Relaxed point defects in Ag4CdGe2S7 (Cc)

Each is one defect in a periodic cell, named by the atoms that it adds and removes. Nearby atoms may have rearranged, and its site needn't be the most stable one. Unless it was free, the lattice is the bulk crystal's, which may come from another functional.

One interstitial Cl atom (Ag24Cd6ClGe12S42, charge +1), relaxed in HSE06:
85
Lattice="-0.6049 0 10.5705 8.7838 -10.2517 -0.0124 8.7838 10.2517 -0.0124" pbc="T T T"
Ag 8.658 -2.62 0.038
S 2.78 -2.324 0.244
S 11.645 1.167 0.249
S 11.587 -5.768 0.441
Ag 12.465 5.593 0.603
Ag 12.514 -1.162 0.73
Ag 3.773 2.156 0.781
S 6.676 -1.176 0.976
S 15.593 2.127 1.059
S 6.726 5.603 1.166
Cd 7.484 -5.741 1.62
S 10.609 -2.578 1.637
Cd 7.346 8.041 1.614
S 1.816 0.858 1.683
S 10.602 4.3 1.707
Cd 7.379 1.202 1.759
Ge 2.23 -1.249 2.05
Ge 11.131 2.215 2.075
Ge 11.065 -4.633 2.22
S 5.432 -4.468 2.44
Ge 5.822 -2.325 2.647
S 14.198 -0.921 2.606
S 5.427 2.505 2.681
Ge 14.774 1.195 2.888
Ge 5.926 4.643 2.989
S 9.479 1.185 3.157
S 9.344 8.069 3.165
S 9.362 -5.575 3.307
S 3.986 -1.392 3.569
Ag 9.92 -1.349 3.637
S 12.893 2.26 3.621
Ag 9.72 5.576 3.647
Ag 9.875 -8.136 3.716
S 12.833 -4.559 3.743
S 7.427 -2.15 4.227
S 7.519 -8.806 4.486
Ag 4.603 0.886 4.577
Ag 13.319 4.639 4.608
S 7.422 4.926 4.595
Ag 13.31 -2.147 4.724
Ag 8.892 2.926 4.862
S 7.016 -0.323 5.099
Ag 8.482 9.45 5.18
Ag 8.398 -4.272 5.357
S 2.792 2.29 5.603
S 11.32 5.756 5.61
S 11.291 -1.004 5.685
Ag 12.286 1.33 5.941
Ag 3.45 -2.158 5.98
Ag 12.18 -5.558 6.064
S 6.394 -5.58 6.37
S 15.247 -2.111 6.37
Cl 6.461 2.043 6.652
Cd 7.133 -7.989 6.871
S 1.557 -0.802 6.93
S 10.291 2.577 6.909
S 10.27 -4.173 7.007
Cd 7.015 5.713 6.997
Cd 7.262 -1.367 7.337
Ge 2.033 1.28 7.377
Ge 10.752 4.652 7.395
Ge 10.812 -2.11 7.492
S 13.95 1.006 7.829
S 5.122 -2.505 7.858
S 4.969 4.682 8.127
Ge 5.615 -4.638 8.215
Ge 14.462 -1.114 8.174
S 9.141 -7.965 8.41
Ge 5.497 2.605 8.522
S 9.064 5.616 8.488
S 9.233 -1.148 8.751
Ag 9.378 8.174 8.816
Ag 9.359 1.497 8.929
S 12.522 4.578 8.933
Ag 9.507 -5.437 8.997
S 12.581 -2.118 8.978
S 3.76 1.255 8.983
S 7.154 -4.839 9.793
S 7.162 8.908 9.808
Ag 4.166 -1.166 9.878
S 7.099 2.099 9.935
Ag 13.12 2.22 9.944
Ag 12.88 -4.35 10.246
Ag 8.26 -9.375 10.4
Ag 8.177 4.326 10.55

One interstitial Cl atom (Ag24Cd6ClGe12S42, charge -1), relaxed in HSE06:
85
Lattice="-0.6049 0 10.5705 8.7838 -10.2517 -0.0124 8.7838 10.2517 -0.0124" pbc="T T T"
Ag 8.734 -9.347 -0.002
Ag 8.745 -2.498 -0.002
S 2.881 -2.307 0.303
S 11.754 0.912 0.436
S 11.32 -5.979 0.609
Ag 3.97 -4.571 0.598
Ag 3.894 2.051 0.613
Ag 12.637 -1.516 0.775
S 15.529 2.221 1.142
S 6.815 -1.081 1.193
Cl 7.695 4.214 1.296
S 5.484 6.362 1.396
S 10.912 4.212 1.52
Cd 7.462 -5.625 1.625
Cd 7.404 1.532 1.632
Cd 7.41 7.959 1.586
S 1.862 0.827 1.67
S 10.575 -2.631 1.755
Ge 2.304 -1.257 2.122
Ge 11.209 2.159 2.145
Ge 11.025 -4.685 2.371
S 5.514 -4.287 2.573
S 14.304 -0.883 2.672
S 5.289 2.536 2.664
Ge 6 -2.159 2.931
Ge 5.797 4.726 2.874
Ge 14.778 1.225 2.985
S 9.396 7.963 3.136
S 9.444 1.291 3.194
S 9.268 -5.63 3.364
Ag 9.761 5.328 3.45
Ag 9.809 -8.149 3.601
Ag 9.736 -1.237 3.644
S 4.055 -1.213 3.682
S 12.908 2.259 3.751
S 12.641 -4.795 4
S 7.384 5.006 4.456
S 7.542 -8.83 4.574
Ag 4.647 -5.565 4.638
Ag 13.308 -2.372 4.595
S 7.471 -1.965 4.573
Ag 4.501 1.138 4.675
Ag 8.459 2.79 5.059
Ag 8.462 9.354 5.127
Ag 8.423 -4.193 5.279
S 11.333 5.749 5.475
S 11.361 -1.117 5.614
S 2.524 2.281 5.679
Ag 3.447 -2.188 6.015
Ag 12.234 1.208 6.01
S 6.476 1.28 6.269
Ag 12.207 -5.741 6.377
S 6.481 -5.585 6.395
S 15.216 -2.137 6.366
S 10.287 2.609 6.852
Cd 7.103 5.712 6.885
Cd 7.178 -7.996 6.957
S 10.275 -4.248 6.991
Cd 7.166 -1.082 6.969
S 1.48 -0.896 6.958
Ge 10.841 4.68 7.296
Ge 10.839 -2.184 7.434
Ge 1.99 1.167 7.455
S 5.174 -2.442 7.857
S 13.956 0.979 7.864
S 5.293 4.294 8.032
Ge 5.689 -4.571 8.186
Ge 14.429 -1.163 8.187
Ge 5.756 2.124 8.174
S 9.157 5.63 8.39
S 9.145 -8.039 8.548
S 9.159 -1.205 8.521
S 12.596 -2.267 8.928
S 3.833 1.101 8.913
Ag 9.873 1.246 8.865
S 12.588 4.598 8.866
Ag 9.59 -5.419 9.027
Ag 9.415 8.173 8.965
S 7.28 1.553 9.645
S 7.189 -4.761 9.801
S 7.163 8.917 9.813
Ag 4.392 -1.263 10.046
Ag 13.04 2.188 9.968
Ag 8.834 3.711 9.98
Ag 4.04 4.934 10.044

One interstitial Cl atom (Ag24Cd6ClGe12S42, atomic moments summing to 0.7 μB), relaxed in HSE06:
85
Lattice="-0.6049 0 10.5705 8.7838 -10.2517 -0.0124 8.7838 10.2517 -0.0124" pbc="T T T"
S 2.851 -2.305 0.336
S 11.738 0.877 0.436
S 11.217 -6.045 0.617
Cl 7.982 5.604 0.623
Ag 12.597 5.628 0.62
Ag 3.845 2.028 0.661
Ag 12.659 -1.509 0.796
S 15.54 2.165 1.126
S 6.806 -1.167 1.153
S 5.562 6.154 1.425
S 10.773 4.143 1.548
Cd 7.389 -5.661 1.628
Cd 7.55 8.08 1.58
S 10.606 -2.655 1.72
S 1.854 0.833 1.726
Cd 7.494 1.301 1.651
Ge 2.327 -1.25 2.168
Ge 11.2 2.105 2.153
Ge 10.933 -4.723 2.342
S 5.454 -4.314 2.558
S 14.341 -0.967 2.648
S 5.457 2.532 2.559
Ge 5.984 -2.198 2.924
Ge 14.782 1.17 2.959
Ge 5.657 4.679 3.079
S 9.451 1.255 3.247
S 9.444 8.003 3.24
S 9.201 -5.625 3.382
Ag 9.754 5.389 3.447
Ag 9.756 -1.289 3.615
Ag 9.781 -8.144 3.664
S 4.096 -1.184 3.696
S 12.919 2.22 3.72
S 12.554 -4.795 4.032
S 7.385 4.924 4.445
S 7.475 -1.955 4.54
S 7.515 -8.878 4.57
Ag 4.689 -5.624 4.643
Ag 13.323 -2.334 4.637
Ag 4.583 1.195 4.612
Ag 8.394 2.697 5.189
Ag 8.476 9.36 5.222
Ag 8.341 -4.191 5.308
S 11.372 5.706 5.437
S 11.344 -1.124 5.607
S 2.592 2.284 5.664
Ag 3.463 -2.235 5.985
Ag 12.248 1.191 5.971
S 6.468 1.273 6.349
S 6.481 -5.622 6.42
S 15.219 -2.166 6.375
Ag 12.144 -5.757 6.536
S 10.32 2.582 6.84
Cd 7.144 5.696 6.902
Cd 7.176 -8.034 6.965
S 10.241 -4.217 6.971
Cd 7.155 -1.124 6.952
S 1.544 -0.904 6.974
Ge 10.884 4.654 7.268
Ge 10.828 -2.166 7.443
Ge 2.037 1.165 7.439
S 13.939 0.96 7.842
S 5.177 -2.477 7.856
S 5.308 4.333 8.083
Ge 5.677 -4.606 8.21
Ge 14.417 -1.176 8.187
Ge 5.732 2.156 8.233
S 9.212 5.602 8.359
S 9.176 -8.042 8.512
S 9.144 -1.181 8.521
S 12.586 -2.293 8.946
Ag 9.881 1.266 8.866
S 12.58 4.57 8.888
Ag 9.424 8.123 8.939
Ag 9.563 -5.444 8.976
S 3.836 1.108 8.957
S 7.286 1.7 9.734
S 7.188 -4.803 9.814
S 7.184 8.964 9.772
Ag 4.351 -1.312 10.011
Ag 13.048 2.115 9.963
Ag 8.772 3.702 10.012
Ag 3.823 4.984 9.961
Ag 8.193 -9.326 10.538
Ag 8.174 -2.541 10.519
